Relaxed point defects in TaLiAu2O4 (C2/c)

Each is one defect in a periodic cell, named by the atoms that it adds and removes. Nearby atoms may have rearranged, and its site needn't be the most stable one. Unless it was free, the lattice is the bulk crystal's, which may come from another functional.

Li in place of one Ta atom (Au20Li11O40Ta9, charge -4), loosely relaxed in r2SCAN:
80
Lattice="-8.0047 -3.1165 5.0228 3.4735 -3.1165 10.1834 -6.4943 9.3496 -0.0459" pbc="T T T"
Li -6.871 7.039 1.211
Au -3.568 2.382 1.27
O -1.695 2.362 1.829
O -1.733 -0.818 1.899
O -6.355 0.861 3.2
O -6.386 3.784 3.154
O -6.334 7.061 3.267
Li -1.139 2.241 3.601
Ta -1.083 -0.877 3.663
Au -4.381 0.741 3.754
Ta -7.598 2.133 3.775
Au -4.4 3.858 3.783
Li -7.655 5.555 3.756
Au -10.814 6.998 3.753
Au -4.358 6.978 3.775
O -8.945 0.909 4.145
O -2.431 3.983 4.327
O -8.841 7.084 4.287
O -2.422 0.638 4.429
O -8.903 3.8 4.376
O -13.512 5.43 5.614
O -7.073 -0.749 5.723
O -7.129 2.491 5.664
O -0.704 -0.701 5.786
O -7.052 5.346 5.859
Li -1.893 -2.292 6.255
Li -8.364 -2.089 6.309
Au 1.285 -0.773 6.344
Au -5.205 -0.738 6.299
Li -8.383 0.454 6.294
Ta -1.883 0.923 6.318
Au -5.16 2.335 6.305
Au -11.597 2.362 6.261
Ta -8.394 4.106 6.282
Au -11.606 5.497 6.292
Au -5.053 5.455 6.317
Li -1.888 3.89 6.415
O -3.184 2.22 6.787
O -9.622 5.436 6.804
O -9.631 2.504 6.901
O -3.068 5.544 6.894
O -3.181 -0.66 6.99
O -7.866 3.771 8.193
O -1.425 0.67 8.28
O -7.899 -2.501 8.404
O -7.838 0.886 8.42
O -1.34 -2.249 8.454
Ta -9.168 2.128 8.807
Li -2.609 2.442 8.827
Au -5.885 3.861 8.826
Au -5.941 -2.352 8.873
Au 0.662 -2.358 8.892
Ta -2.642 -0.968 8.874
Au -5.861 0.744 8.854
Au 0.55 0.763 8.891
Li -9.115 5.458 8.851
Ta -2.666 5.368 9.009
O 2.628 -2.493 9.325
O -3.94 -2.25 9.334
O -3.909 3.957 9.349
O -10.375 3.781 9.413
O -3.897 0.66 9.498
O -8.611 2.486 10.701
O -2.142 -0.654 10.796
O -2.153 -3.969 10.913
O -8.614 -0.877 10.943
O -2.103 2.249 10.944
Au -0.17 -3.884 11.4
Li -3.412 -2.378 11.404
Au -6.631 -0.743 11.407
Ta -3.379 0.956 11.404
Au -6.656 2.376 11.364
Ta -9.917 4.053 11.38
O -4.717 -3.997 11.803
O -4.676 2.24 11.854
O -4.653 -0.643 12.027
O -9.326 3.774 13.251
O -9.396 0.872 13.359
Au -7.43 0.783 13.904
Li -4.16 -3.988 14.147

Li in place of one Ta atom (Au20Li11O40Ta9, charge -3, atomic moments summing to 1 μB), loosely relaxed in r2SCAN:
80
Lattice="-8.0047 -3.1165 5.0228 3.4735 -3.1165 10.1834 -6.4943 9.3496 -0.0459" pbc="T T T"
Li -6.869 7.037 1.212
Au -3.565 2.368 1.274
O -1.685 2.351 1.804
O -1.734 -0.811 1.897
O -6.353 0.857 3.228
O -6.375 3.776 3.151
O -6.337 7.06 3.272
Li -1.126 2.241 3.593
Ta -1.078 -0.876 3.664
Au -4.381 0.732 3.759
Ta -7.609 2.134 3.773
Au -4.394 3.848 3.766
Li -7.661 5.555 3.752
Au -10.828 7.015 3.76
Au -4.359 6.982 3.773
O -8.952 0.909 4.153
O -2.432 3.979 4.301
O -8.858 7.093 4.278
O -2.425 0.645 4.424
O -8.902 3.801 4.373
O -13.513 5.442 5.614
O -7.08 -0.753 5.75
O -7.123 2.486 5.666
O -0.705 -0.699 5.781
O -7.048 5.345 5.861
Li -1.903 -2.293 6.25
Li -8.368 -2.127 6.304
Au 1.283 -0.774 6.341
Au -5.207 -0.734 6.29
Li -8.385 0.487 6.3
Ta -1.878 0.924 6.315
Au -5.159 2.329 6.298
Au -11.592 2.368 6.267
Ta -8.387 4.107 6.284
Au -11.607 5.5 6.285
Au -5.05 5.451 6.31
Li -1.888 3.892 6.416
O -3.19 2.218 6.776
O -9.626 5.433 6.792
O -9.625 2.503 6.902
O -3.068 5.546 6.896
O -3.187 -0.662 6.983
O -7.859 3.775 8.198
O -1.426 0.667 8.278
O -7.898 -2.499 8.399
O -7.831 0.886 8.419
O -1.34 -2.252 8.461
Ta -9.161 2.134 8.812
Li -2.603 2.44 8.827
Au -5.883 3.861 8.823
Au 0.661 -2.363 8.889
Au -5.941 -2.346 8.869
Ta -2.64 -0.97 8.873
Au -5.859 0.741 8.854
Au 0.547 0.756 8.89
Li -9.117 5.461 8.852
Ta -2.674 5.37 9.005
O 2.624 -2.491 9.332
O -3.944 -2.247 9.325
O -3.914 3.954 9.342
O -10.378 3.781 9.415
O -3.899 0.658 9.497
O -8.611 2.487 10.705
O -2.135 -0.658 10.799
O -2.147 -3.969 10.927
O -8.608 -0.875 10.952
O -2.095 2.246 10.951
Au -0.168 -3.895 11.409
Li -3.407 -2.378 11.408
Au -6.63 -0.74 11.416
Ta -3.377 0.956 11.402
Au -6.656 2.381 11.365
Ta -9.924 4.058 11.383
O -4.722 -3.99 11.798
O -4.678 2.236 11.85
O -4.653 -0.645 12.028
O -9.329 3.785 13.26
O -9.388 0.88 13.373
Au -7.426 0.792 13.91
Li -4.173 -3.987 14.156

Ta in place of one O atom (Au20Li10O39Ta11, charge +1), loosely relaxed in r2SCAN:
80
Lattice="-8.0047 -3.1165 5.0228 3.4735 -3.1165 10.1834 -6.4943 9.3496 -0.0459" pbc="T T T"
Ta -0.902 0.747 1.122
Li -6.836 6.931 1.199
Au -3.763 2.31 1.281
O -8.201 8.388 1.738
O -1.899 2.194 1.934
O -0.23 0.402 3.027
O -6.338 3.794 3.129
O -6.367 6.967 3.258
O -6.336 0.813 3.406
Li -7.652 5.353 3.675
Au -10.935 6.856 3.736
Ta -1.214 -1.181 3.806
Ta -7.548 2.207 3.798
Li -2.388 2.25 3.786
Au -4.394 3.999 3.771
Au -4.436 0.511 3.997
O -2.358 4.101 4.207
O -8.973 6.874 4.219
O -8.868 0.899 4.269
O -8.885 3.8 4.337
O -2.448 0.436 4.463
O -0.493 -0.779 5.584
O -7.065 2.635 5.636
O -13.742 5.644 5.653
O -7.084 5.441 5.85
Li -8.863 0.688 6.187
Ta -8.395 4.159 6.247
Ta -1.628 0.863 6.312
Au -4.989 2.341 6.286
Au -11.559 2.395 6.281
Li -1.988 4.012 6.266
Au -5.096 5.508 6.306
Au -11.735 5.554 6.258
Li -1.778 -2.349 6.413
O -7.564 -0.989 6.418
O -2.833 2.269 6.535
O -9.737 5.385 6.615
O -2.778 -0.655 6.835
O -9.55 2.46 6.927
O -3.124 5.587 6.957
Au -5.056 -0.371 7.152
O -1.265 0.762 8.241
O -7.91 3.998 8.236
O -1.2 -2.079 8.359
Ta -7.359 -1.051 8.393
Au -6.697 1.437 8.472
Au -12.374 3.924 8.743
Au 0.721 -2.205 8.838
Ta -2.686 -0.916 8.821
Li -2.587 2.316 8.751
Au -5.885 4.064 8.763
Ta -9.125 2.349 8.878
Au -5.42 -2.426 8.98
Li -8.536 5.648 9.067
O -3.901 4.076 9.207
O 2.675 -2.36 9.377
O -10.391 3.833 9.436
O -3.397 -2.494 9.517
O -3.725 0.7 9.454
O -8.327 -1.077 10.187
O -2.142 -0.629 10.776
O -8.686 2.487 10.803
O -2.072 2.318 10.976
O -2.106 -4.064 11.102
Au -6.565 -3.842 11.289
Au -6.516 -0.796 11.271
Ta -3.367 0.985 11.329
Au -6.684 2.308 11.331
Ta -10.018 4.115 11.376
Au -0.171 -4.028 11.474
Li -3.18 -2.324 11.471
O -4.701 2.237 11.78
O -4.651 -3.847 11.976
O -4.6 -0.614 12.05
O -9.321 0.793 13.322
O -9.42 3.795 13.292
Au -7.351 0.733 13.845
Li -4.201 -3.8 13.905
Au -7.337 -2.266 13.888
Ta -10.477 2.141 13.911

Ta in place of one O atom (Au20Li10O39Ta11, charge +3), loosely relaxed in r2SCAN:
80
Lattice="-8.0047 -3.1165 5.0228 3.4735 -3.1165 10.1834 -6.4943 9.3496 -0.0459" pbc="T T T"
Au -3.664 2.382 1.143
Ta -0.673 0.804 1.155
Li -6.836 6.946 1.198
O -1.734 2.317 1.663
O -1.648 -0.818 1.767
O -6.316 3.791 3.118
O -0.377 0.597 3.206
O -6.394 0.759 3.271
O -6.355 7.104 3.314
Li -2.372 2.191 3.52
Au -4.335 3.967 3.709
Li -7.582 5.363 3.724
Ta -1.285 -1.146 3.812
Ta -7.499 2.21 3.769
Au -10.945 6.883 3.761
Au -4.501 0.542 3.887
O -2.275 4.013 4.141
O -8.877 0.943 4.188
O -8.98 6.87 4.249
O -8.852 3.791 4.358
O -2.563 0.46 4.485
O -0.68 -0.752 5.659
O -7.055 2.523 5.667
O -13.631 5.716 5.669
O -7.053 5.381 5.846
Li -8.75 0.809 6.112
Au -5.064 2.412 6.227
Li -2.028 3.968 6.238
Au 1.313 -0.768 6.275
Ta -1.841 0.873 6.331
Au -11.555 2.391 6.272
Ta -8.388 4.13 6.255
Au -11.651 5.535 6.32
Au -5.07 5.49 6.302
Li -1.797 -2.389 6.404
Au -5.181 -0.764 6.604
O -3.054 2.261 6.636
O -7.269 -0.939 6.676
O -9.662 5.399 6.728
O -9.528 2.45 6.933
O -3.118 -0.603 6.95
O -3.098 5.558 6.966
O -1.313 0.727 8.202
O -7.845 3.905 8.234
O -1.207 -2.085 8.301
Ta -7.384 -1.026 8.744
Au -6.452 1.39 8.653
Au 0.727 -2.215 8.803
Li -2.574 2.342 8.835
Au -12.359 3.897 8.764
Au -5.84 4.067 8.797
Ta -2.627 -0.94 8.889
Ta -9.045 2.297 8.875
Li -8.615 5.577 8.942
Au -5.451 -2.393 9.134
O -3.866 4.117 9.272
O 2.687 -2.319 9.426
O -10.365 3.717 9.396
O -3.416 -2.519 9.481
O -3.828 0.643 9.454
O -8.454 -1.015 10.427
O -2.122 -0.622 10.8
O -8.654 2.442 10.794
O -2.076 2.294 10.95
O -2.075 -4.095 11.044
Ta -3.41 0.997 11.313
Ta -9.974 4.078 11.344
Au -0.136 -3.964 11.436
Li -3.133 -2.373 11.443
Au -6.572 -0.768 11.432
Au -6.66 2.353 11.392
O -4.713 -3.942 11.818
O -4.666 2.304 11.834
O -4.609 -0.574 12.057
O -9.41 3.809 13.264
O -9.305 0.783 13.355
Li -4.38 -3.754 13.71
Au -7.364 -2.269 13.858
Au -7.338 0.74 13.902
Ta -10.445 2.155 13.902

Ta in place of one O atom (Au20Li10O39Ta11, charge +5), loosely relaxed in r2SCAN:
80
Lattice="-8.0047 -3.1165 5.0228 3.4735 -3.1165 10.1834 -6.4943 9.3496 -0.0459" pbc="T T T"
Au -3.584 2.376 1.22
Li -6.739 6.991 1.185
O -1.622 2.219 1.786
O -1.509 -0.596 1.932
O -6.39 3.799 3.178
O -6.326 0.786 3.338
O -6.302 7.126 3.399
Ta -7.579 2.112 3.746
Li -1.698 2.384 3.699
Ta -1.239 -1.095 3.772
Au -4.37 0.679 3.795
Au -4.428 3.899 3.788
Li -7.53 5.374 3.832
Au -10.879 6.944 3.757
O -2.469 4.029 4.288
O -8.896 6.958 4.326
O -2.402 0.543 4.385
O -8.9 3.749 4.366
O -0.462 -0.438 5.614
O -0.849 2.124 5.622
O -13.633 5.582 5.603
O -7.14 -0.8 5.731
O -7.179 2.382 5.687
O -7.087 5.311 5.871
Ta -8.388 -2.14 6.119
Au -11.681 5.409 6.235
Au -5.207 -0.773 6.274
Li -8.381 0.765 6.333
Au -11.561 2.297 6.279
Au -5.239 2.355 6.334
Li -2.025 3.918 6.272
Ta -8.395 4.028 6.295
Au -5.1 5.394 6.326
Li -2.011 -2.53 6.432
Au 1.437 -1.155 6.448
Ta -2.347 0.868 6.366
O -9.726 5.288 6.748
O -3.247 -0.777 6.925
O -9.615 2.384 6.905
O -3.278 2.371 6.891
O -3.115 5.552 6.92
O -1.41 0.698 8.043
O -7.872 3.744 8.204
Au -6.326 -2.389 8.304
O -1.386 -2.265 8.36
O -7.822 0.864 8.468
Ta -9.127 2.154 8.828
Au -12.32 3.866 8.838
Au -5.902 3.895 8.799
Ta -2.615 5.238 8.806
Li -9.232 5.446 8.799
Au 0.567 -2.366 8.889
Ta -2.703 -1.041 8.948
Au -5.877 0.668 8.941
Li -2.612 2.369 8.899
O -3.957 -2.288 9.342
O -3.943 4.021 9.306
O 2.576 -2.417 9.46
O -3.889 0.64 9.484
O -10.352 3.787 9.453
Ta -7.271 -1.931 10.591
O -2.053 -0.625 10.749
O -8.567 2.497 10.743
O -2.03 2.24 10.933
O -2.039 -3.918 10.953
Au -6.573 2.694 11.331
Li -3.398 -2.404 11.405
Ta -3.338 0.98 11.416
Ta -9.74 4.077 11.355
Au -0.064 -3.762 11.459
Au -6.371 0.139 11.711
O -4.593 2.345 11.825
O -4.603 -4.03 11.864
O -4.423 -0.752 11.96
O -9.36 3.748 13.293
O -9.35 0.799 13.464
Au -7.441 -2.302 13.613
Li -4.166 -3.869 13.838
Au -7.429 0.73 14.077
O -5.511 -2.217 14.198

Ta in place of one O atom (Au20Li10O39Ta11, charge -1, atomic moments summing to 1.5 μB), loosely relaxed in r2SCAN:
80
Lattice="-8.0047 -3.1165 5.0228 3.4735 -3.1165 10.1834 -6.4943 9.3496 -0.0459" pbc="T T T"
Au -3.452 2.32 1.119
Li -6.702 6.973 1.285
O -1.572 2.166 1.849
O -1.509 -0.651 1.878
O -6.497 0.71 3.236
O -6.423 3.835 3.22
O -6.314 7.132 3.412
Li -2.434 2.337 3.557
Au -4.597 0.603 3.734
Ta -7.659 2.116 3.671
Ta -1.222 -1.02 3.782
Au -4.519 4.028 3.807
Li -7.568 5.437 3.798
Au -10.88 6.909 3.785
O -8.994 0.884 4.157
O -2.575 4.177 4.201
O -2.713 0.47 4.321
O -8.912 6.98 4.349
O -8.91 3.728 4.374
O -0.654 -0.101 5.396
O -1.368 2.354 5.464
O -7.124 2.365 5.608
O -13.58 5.536 5.674
O -7.129 -0.762 5.774
O -7.081 5.272 5.891
Li -8.529 0.636 6.149
Au -11.599 5.283 6.185
Au -5.149 -0.736 6.296
Ta -2.385 0.904 6.287
Au -11.504 2.255 6.3
Ta -8.351 3.941 6.272
Li -2.036 -2.566 6.392
Au -5.228 2.308 6.359
Au -5.11 5.47 6.373
Li -1.941 3.914 6.47
Ta -8.092 -2.205 6.626
O -9.645 5.217 6.783
O -3.159 -0.827 6.935
O -9.516 2.303 6.922
O -3.128 5.538 6.959
O -3.349 2.306 7.092
O -1.411 0.692 7.991
O -1.152 -2.232 8.232
O -7.821 3.628 8.213
Au -5.76 -2.483 8.327
Au 0.562 0.761 8.623
O -7.914 0.553 8.687
Au 0.779 -2.348 8.879
Ta -2.411 -0.994 8.903
Ta -9.079 2.108 8.906
Li -2.573 2.395 8.936
Au -5.881 3.789 8.897
Au -12.319 3.959 8.946
Ta -2.784 5.321 8.914
Li -9.088 5.41 8.859
Au -5.794 0.633 9.012
O -3.6 -2.313 9.318
Ta -7.852 -1.439 9.484
O -3.745 0.646 9.48
O -10.3 3.764 9.464
O -3.935 3.933 9.452
O 2.675 -2.446 9.649
O -1.941 -0.607 10.762
O -8.605 2.398 10.795
O -2.013 -4.013 10.948
Au -6.132 -2.858 10.992
O -2.004 2.236 10.994
Au -0.026 -3.908 11.432
Li -3.294 -2.388 11.374
Ta -3.362 0.973 11.403
Au -6.589 2.408 11.446
Ta -9.811 4.062 11.415
Au -6.773 -0.326 11.651
O -4.617 -4.087 11.918
O -4.555 2.332 11.9
O -4.343 -0.682 11.952
O -9.362 3.713 13.319
O -9.431 0.906 13.551
Li -4.258 -3.936 14
Au -7.456 0.778 14.025

Ta in place of one O atom (Au20Li10O39Ta11, charge -3), loosely relaxed in r2SCAN:
80
Lattice="-8.0047 -3.1165 5.0228 3.4735 -3.1165 10.1834 -6.4943 9.3496 -0.0459" pbc="T T T"
O -5.503 5.381 0.899
Au -3.47 2.269 1.13
Li -6.748 6.98 1.297
O -1.584 2.116 1.77
O -1.525 -0.674 1.874
O -6.479 3.851 3.226
O -6.486 0.745 3.284
O -6.339 7.091 3.36
Li -2.36 2.437 3.55
Ta -7.681 2.131 3.687
Ta -1.161 -0.981 3.794
Au -4.568 0.622 3.753
Li -7.595 5.473 3.766
Au -10.858 6.907 3.76
Au -4.604 4.049 3.857
O -8.977 0.872 4.221
O -2.661 0.523 4.277
O -2.696 4.212 4.309
O -8.897 7.048 4.327
O -8.931 3.735 4.399
O -0.622 -0.07 5.388
O -1.341 2.387 5.477
O -7.117 2.387 5.618
O -13.598 5.541 5.666
O -7.115 -0.785 5.779
O -7.098 5.331 5.848
Li -8.507 0.615 6.223
Au -11.58 5.285 6.161
Ta -2.363 0.909 6.254
Au -11.545 2.284 6.341
Ta -8.307 3.957 6.285
Li -2.048 -2.534 6.386
Au -5.131 -0.736 6.352
Au -5.216 2.243 6.387
Li -2.045 3.9 6.428
Au -5.127 5.485 6.367
Ta -8.097 -2.233 6.636
O -9.612 5.227 6.806
O -3.109 -0.835 6.934
O -9.569 2.351 6.897
O -3.146 5.553 6.957
O -3.298 2.331 7.083
O -1.347 0.671 7.937
O -1.133 -2.244 8.22
O -7.829 3.585 8.212
Au -5.756 -2.569 8.306
O -8.26 0.519 8.522
Au 0.595 0.74 8.637
Au 0.791 -2.337 8.861
Ta -2.347 -0.957 8.92
Ta -9.192 2.108 8.872
Li -2.552 2.406 8.924
Au -5.882 3.739 8.878
Ta -2.779 5.33 8.904
Li -9.088 5.44 8.85
Au -12.353 3.993 8.961
Au -5.662 0.169 9.235
O -3.555 -2.27 9.31
Ta -7.821 -1.286 9.423
O -3.938 3.943 9.443
O -3.499 0.74 9.45
O -10.335 3.814 9.48
O 2.693 -2.425 9.594
O -8.621 2.382 10.743
O -1.944 -0.661 10.823
O -2.016 -4.012 10.922
Au -6.125 -2.892 10.955
Au -0.025 -3.945 11.414
Li -3.289 -2.375 11.374
Ta -3.394 0.975 11.379
Au -6.607 2.328 11.359
Ta -9.805 4.063 11.408
Au -6.805 -0.397 11.766
O -4.589 2.327 11.896
O -4.571 -4.067 11.977
O -4.323 -0.696 11.952
O -9.347 3.685 13.307
O -9.432 0.896 13.524
Li -4.236 -3.919 14.017
Au -7.463 0.807 14.039

Ta in place of one O atom (Au20Li10O39Ta11, charge +2, atomic moments summing to 0.8 μB), loosely relaxed in r2SCAN:
80
Lattice="-8.0047 -3.1165 5.0228 3.4735 -3.1165 10.1834 -6.4943 9.3496 -0.0459" pbc="T T T"
Ta -0.668 0.765 1.22
Au -3.549 2.365 1.246
Li -6.823 6.912 1.179
O -1.652 -0.848 1.8
O -1.67 2.258 1.953
O -0.113 0.38 3.159
O -6.288 3.815 3.163
O -6.318 6.97 3.277
O -6.429 0.694 3.359
Ta -7.538 2.179 3.726
Li -2.488 2.25 3.726
Li -7.549 5.329 3.685
Au -10.901 6.829 3.731
Ta -1.187 -1.213 3.83
Au -4.365 4.041 3.755
Au -4.547 0.441 3.9
O -8.904 0.926 4.229
O -8.927 6.805 4.184
O -8.838 3.772 4.31
O -2.611 0.276 4.388
O -1.003 2.094 5.121
O -0.697 -0.757 5.672
O -7.065 2.513 5.65
O -13.627 5.702 5.659
O -7.044 5.381 5.836
Li -8.574 0.773 6.175
Au -11.501 2.38 6.247
Au -5.111 2.405 6.249
Li -1.981 3.94 6.248
Ta -8.371 4.116 6.216
Au 1.292 -0.752 6.31
Ta -2.059 0.815 6.255
Au -11.655 5.528 6.303
Au -5.066 5.521 6.308
Li -1.809 -2.425 6.404
O -7.293 -0.922 6.676
Au -5.243 -0.835 6.677
O -3.14 2.27 6.745
O -9.665 5.376 6.675
O -9.5 2.447 6.919
O -3.19 -0.683 6.958
O -3.098 5.596 6.964
O -1.273 0.717 8.026
O -7.853 3.955 8.21
O -1.18 -2.138 8.309
Au -6.518 1.384 8.604
Au 0.752 -2.225 8.844
Ta -7.643 -0.963 8.828
Li -2.545 2.318 8.801
Au -12.33 3.957 8.75
Au -5.851 4.074 8.801
Ta -2.54 -0.931 8.898
Ta -9.069 2.382 8.873
Li -8.735 5.578 8.932
O -10.366 1.07 9.2
O -3.875 4.133 9.28
O -3.49 -2.421 9.416
Au -5.556 -2.172 9.385
O -10.337 3.855 9.4
O 2.708 -2.306 9.479
O -3.713 0.649 9.45
O -1.959 -0.617 10.762
O -8.639 2.518 10.784
O -2.002 2.284 10.936
O -2.086 -4.008 11.035
Au -6.542 -0.407 11.239
Ta -3.319 0.965 11.33
Au -0.136 -3.951 11.433
Au -6.615 2.389 11.372
Ta -9.959 4.124 11.36
Li -3.163 -2.311 11.466
O -4.604 2.256 11.791
O -4.724 -3.93 11.855
O -4.341 -0.682 12.016
O -9.318 0.791 13.34
O -9.38 3.804 13.268
Li -4.398 -3.773 13.76
Au -7.349 -2.257 13.75
Au -7.326 0.706 13.826
Ta -10.454 2.165 13.889

Ta in place of one O atom (Au20Li10O39Ta11, charge +4, atomic moments summing to 0.9 μB), loosely relaxed in r2SCAN:
80
Lattice="-8.0047 -3.1165 5.0228 3.4735 -3.1165 10.1834 -6.4943 9.3496 -0.0459" pbc="T T T"
Au -3.636 2.413 1.134
Ta -0.647 0.823 1.153
Li -6.863 6.964 1.193
O -1.684 2.363 1.582
O -1.652 -0.771 1.772
O -6.308 3.793 3.134
O -6.395 0.748 3.246
O -0.476 0.706 3.24
O -6.384 7.098 3.315
Li -2.247 2.161 3.467
Au -4.315 3.885 3.721
Li -7.61 5.375 3.74
Au -4.399 6.836 3.75
Au -10.948 6.929 3.739
Ta -1.297 -1.126 3.811
Ta -7.464 2.209 3.775
Au -4.506 0.577 3.874
O -2.247 3.962 4.149
O -8.863 0.955 4.168
O -8.992 6.905 4.245
O -8.844 3.784 4.367
O -2.586 0.474 4.512
O -0.688 -0.75 5.664
O -7.07 2.486 5.694
O -13.624 5.721 5.655
O -7.06 5.365 5.859
Li -8.669 0.835 6.097
Au -5.068 2.406 6.249
Li -2.039 3.992 6.244
Au 1.281 -0.786 6.291
Ta -1.848 0.899 6.322
Au -11.549 2.379 6.272
Ta -8.392 4.116 6.265
Au -11.647 5.513 6.262
Au -5.083 5.474 6.316
Li -1.817 -2.38 6.419
O -3.045 2.286 6.642
O -7.184 -0.989 6.745
Au -5.13 -0.759 6.651
O -9.679 5.388 6.728
O -9.534 2.43 6.945
O -3.103 -0.57 6.98
O -3.115 5.571 6.96
O -1.289 0.758 8.192
O -7.865 3.891 8.246
O -1.221 -2.11 8.323
Au -6.44 1.368 8.702
Au 0.717 -2.224 8.802
Ta -7.225 -1.116 8.804
Li -2.56 2.358 8.845
Au -5.862 4.055 8.811
Ta -2.574 -0.883 8.921
Ta -9.066 2.284 8.878
Li -8.718 5.626 8.917
Au -5.544 -2.908 8.979
O -3.885 4.121 9.276
O -3.551 -2.349 9.426
O 2.683 -2.308 9.432
O -10.403 3.673 9.412
O -3.818 0.679 9.465
O -8.353 -1.053 10.471
O -2.107 -0.607 10.837
O -8.654 2.464 10.798
O -2.101 -4.031 10.973
O -2.069 2.31 10.968
Ta -3.405 1.018 11.328
Ta -9.944 4.091 11.346
Au -0.152 -3.904 11.402
Li -3.198 -2.325 11.404
Au -6.514 -0.762 11.432
Au -6.665 2.388 11.404
O -4.743 -3.963 11.776
O -4.678 2.31 11.836
O -4.593 -0.578 12.055
O -9.412 3.826 13.255
O -9.299 0.816 13.375
Li -4.395 -3.748 13.678
Au -7.344 -2.254 13.85
Au -7.331 0.759 13.918
Ta -10.481 2.164 13.879

Ta in place of one O atom (Au20Li10O39Ta11, charge -2, atomic moments summing to 0.7 μB), loosely relaxed in r2SCAN:
80
Lattice="-8.0047 -3.1165 5.0228 3.4735 -3.1165 10.1834 -6.4943 9.3496 -0.0459" pbc="T T T"
O -5.51 5.375 0.899
Au -3.466 2.273 1.121
Li -6.742 6.976 1.293
O -1.581 2.117 1.773
O -1.503 -0.669 1.858
O -6.484 3.854 3.221
O -6.48 0.734 3.279
O -6.345 7.098 3.379
Li -2.377 2.445 3.549
Ta -7.667 2.125 3.677
Ta -1.195 -0.999 3.777
Au -4.564 0.627 3.756
Li -7.603 5.462 3.77
Au -10.868 6.928 3.756
Au -4.608 4.053 3.861
O -8.967 0.872 4.216
O -2.664 0.534 4.301
O -2.698 4.205 4.33
O -8.915 7.029 4.335
O -8.941 3.728 4.397
O -0.616 -0.091 5.363
O -1.294 2.393 5.521
O -7.129 2.393 5.616
O -13.571 5.535 5.658
O -7.112 -0.773 5.767
O -7.098 5.316 5.872
Li -8.511 0.624 6.222
Au -11.587 5.299 6.166
Au -5.131 -0.753 6.343
Ta -2.318 0.903 6.271
Ta -8.326 3.959 6.292
Li -2.049 -2.53 6.387
Au -11.552 2.273 6.351
Au -5.232 2.289 6.372
Li -2.041 3.905 6.427
Au -5.124 5.48 6.38
Ta -8.088 -2.213 6.602
O -9.639 5.233 6.781
O -3.112 -0.815 6.93
O -9.571 2.348 6.902
O -3.135 5.553 6.96
O -3.33 2.294 7.056
O -1.327 0.678 7.95
O -1.125 -2.228 8.216
O -7.839 3.599 8.212
Au -5.741 -2.578 8.335
O -8.261 0.514 8.537
Au 0.795 -2.343 8.867
Ta -2.353 -0.961 8.927
Ta -9.195 2.098 8.875
Li -2.569 2.4 8.919
Au -5.888 3.76 8.873
Ta -2.774 5.322 8.901
Li -9.076 5.434 8.854
Au -12.357 3.973 8.956
Au -5.665 0.126 9.207
O -3.549 -2.288 9.312
Ta -7.83 -1.316 9.417
O -3.514 0.732 9.446
O -3.935 3.939 9.428
O -10.344 3.814 9.474
O 2.698 -2.443 9.613
O -8.618 2.39 10.741
O -1.945 -0.657 10.821
O -2.004 -4.013 10.934
Au -6.144 -2.862 11.005
Au -0.016 -3.937 11.423
Li -3.272 -2.373 11.371
Ta -3.404 0.978 11.376
Au -6.61 2.354 11.352
Ta -9.806 4.069 11.401
Au -6.789 -0.349 11.737
O -4.318 -0.703 11.949
O -4.602 2.332 11.892
O -4.584 -4.069 11.953
O -9.343 3.691 13.3
O -9.415 0.895 13.543
Au -7.395 -2.362 13.667
Li -4.238 -3.923 14.005
Au -7.463 0.784 14.05

Ta in place of one Li atom (Au20Li9O40Ta11, charge +4), loosely relaxed in r2SCAN:
80
Lattice="-8.0047 -3.1165 5.0228 3.4735 -3.1165 10.1834 -6.4943 9.3496 -0.0459" pbc="T T T"
Au -3.66 2.336 1.247
Li -6.88 6.928 1.228
Ta -0.422 0.715 1.268
O -1.593 2.361 1.683
O -1.688 -0.629 1.874
O -6.363 3.731 3.155
O -6.366 0.904 3.31
O -6.352 7.102 3.27
Ta -7.629 2.248 3.558
Li -7.63 5.493 3.712
Au -10.912 6.987 3.72
Au -4.382 0.743 3.797
Au -4.356 3.854 3.766
Au -4.371 6.991 3.757
Ta -1.131 -0.985 3.876
Li -1.194 2.292 3.884
O -2.363 4.02 4.243
O -8.93 7.085 4.2
O -2.396 0.659 4.396
O -8.902 0.87 4.37
O -8.842 3.734 4.386
O -13.592 5.633 5.635
O -0.649 -0.682 5.741
O -7.168 2.297 5.719
O -7.068 5.349 5.806
O -7.173 -0.782 5.876
Au -5.104 -0.786 6.305
Ta -8.357 0.73 6.29
Ta -1.944 0.973 6.338
Au -11.582 2.357 6.273
Au -5.146 2.352 6.314
Ta -8.36 4.126 6.293
Au -11.622 5.48 6.274
Au -5.093 5.46 6.293
Li -1.891 -2.329 6.359
Au 1.318 -0.736 6.371
Li -1.875 3.836 6.366
O -3.175 2.308 6.804
O -9.654 5.35 6.774
O -3.129 -0.675 6.931
O -9.56 2.304 6.867
O -3.127 5.56 6.925
O -7.9 -2.464 8.187
O -1.404 0.669 8.237
O -7.84 0.867 8.217
O -7.882 3.734 8.203
O -1.346 -2.268 8.421
Au -5.924 -2.345 8.834
Au -5.827 0.767 8.847
Li -2.626 2.367 8.849
Au -5.9 3.858 8.849
Ta -2.632 5.256 8.821
Li -9.127 5.51 8.838
Au 0.63 -2.359 8.893
Ta -2.628 -0.971 8.853
Au 0.563 0.763 8.887
Ta -9.101 2.249 9.017
O -3.942 -2.238 9.29
O -3.922 4.004 9.328
O -10.38 3.742 9.416
O 2.605 -2.453 9.532
O -3.857 0.693 9.483
O -2.162 -0.685 10.801
O -8.61 2.441 10.838
O -2.161 -4.002 10.941
O -8.64 -0.87 10.875
O -2.077 2.324 10.928
Li -3.385 -2.352 11.335
Au -6.666 -0.763 11.334
Ta -3.304 0.992 11.346
Au -0.192 -3.883 11.421
Au -6.619 2.344 11.426
Ta -9.985 4.131 11.389
O -4.715 -3.902 11.922
O -4.677 -0.69 11.929
O -4.64 2.205 11.86
O -9.42 3.813 13.27
O -9.328 0.875 13.462
Li -4.12 -3.915 13.894
Au -7.353 0.725 13.939
